Relaxed surfaces of NbC2Ti3N2 (R-3m)

Miller indices refer to the conventional cell with roughly a = 3.1 Å, c = 29.9 Å. A slab's termination, or an adsorbate's site, needn't be the most stable one. Unless it was free, the lattice is the bulk crystal's, which may come from another functional.

A (01-18) slab (10 C, 10 N, 5 Nb and 15 Ti atoms), relaxed in r2SCAN:
40
Lattice="3.0576 0 0 0 12.2317 0 0 0 23.5288" pbc="T T F"
C 0 2.988 7.304
C 0 6.213 7.378
Ti 1.529 1.487 7.508
Nb 1.529 4.627 7.479
N 0 9.228 7.505
N 0 12.129 7.467
Ti 1.529 7.684 7.605
Ti 1.529 10.667 7.634
C 1.529 1.463 9.538
Nb 0 3.056 9.586
C 1.529 4.661 9.566
Ti 0 6.158 9.609
N 1.529 7.671 9.63
Ti 0 9.151 9.646
N 1.529 10.66 9.617
Ti 0 12.219 9.638
Ti 1.529 4.624 11.713
C 0 12.155 11.747
Nb 1.529 1.532 11.764
C 0 3.14 11.782
N 0 6.159 11.758
Ti 1.529 7.647 11.764
N 0 9.135 11.771
Ti 1.529 10.671 11.816
Nb 0 0.007 13.943
Ti 0 3.076 13.891
N 1.529 4.635 13.912
Ti 0 6.143 13.883
N 1.529 7.624 13.899
Ti 0 9.137 13.919
C 1.529 1.601 13.991
C 1.529 10.634 13.963
Ti 1.529 4.628 15.895
Ti 1.529 7.611 15.924
Ti 1.529 1.576 16.021
N 0 6.067 16.024
N 0 3.166 16.061
Nb 1.529 10.668 16.05
C 0 0.075 16.224
C 0 9.082 16.15

A (0 1 -1 11) slab (12 C, 12 N, 6 Nb and 18 Ti atoms), relaxed in r2SCAN with the first 18 atoms held:
48
Lattice="3.0576 0 0 1.5288 13.9292 0 0 0 25.9202" pbc="T T F"
Ti 3.058 11.436 10.936
N 1.529 12.962 11.187
Ti 1.529 0.505 11.387
N 3.058 1.977 11.587
Ti 1.529 3.502 11.839
C 3.058 4.974 12.039
Nb 1.529 6.546 12.337
C 3.058 8.119 12.635
Ti 1.529 9.591 12.834
N 3.058 11.116 13.086
Ti 1.529 12.588 13.286
N 1.529 0.131 13.486
Ti 3.058 1.656 13.738
C 1.529 3.128 13.938
Nb 3.058 4.701 14.235
C 1.529 6.273 14.533
Ti 3.058 7.745 14.733
N 1.529 9.27 14.985
N 3.058 2.971 7.555
Ti 1.529 4.169 7.767
N 3.057 5.719 7.86
Ti 1.529 7.201 8.136
C 3.058 8.716 8.185
Nb 1.529 10.278 8.608
C 3.058 11.84 8.744
Ti 1.528 13.236 9.176
N 1.529 0.833 9.309
Ti 3.057 2.247 9.308
N 1.529 3.816 9.695
Ti 3.058 5.399 9.979
C 1.529 6.844 10.142
Nb 3.058 8.403 10.449
C 1.529 9.983 10.687
Ti 3.057 10.756 15.158
N 1.529 12.221 15.384
Ti 3.058 13.727 15.586
C 3.057 1.258 15.87
Nb 1.529 2.861 16.108
C 3.058 4.446 16.513
Ti 1.529 5.991 16.588
N 3.057 7.486 16.854
Ti 1.529 8.979 16.939
N 3.057 10.362 17.277
Ti 1.529 11.889 17.373
C 3.057 13.295 17.804
Nb 3.057 0.889 17.92
C 1.529 2.496 18.401
Ti 3.058 3.837 18.458
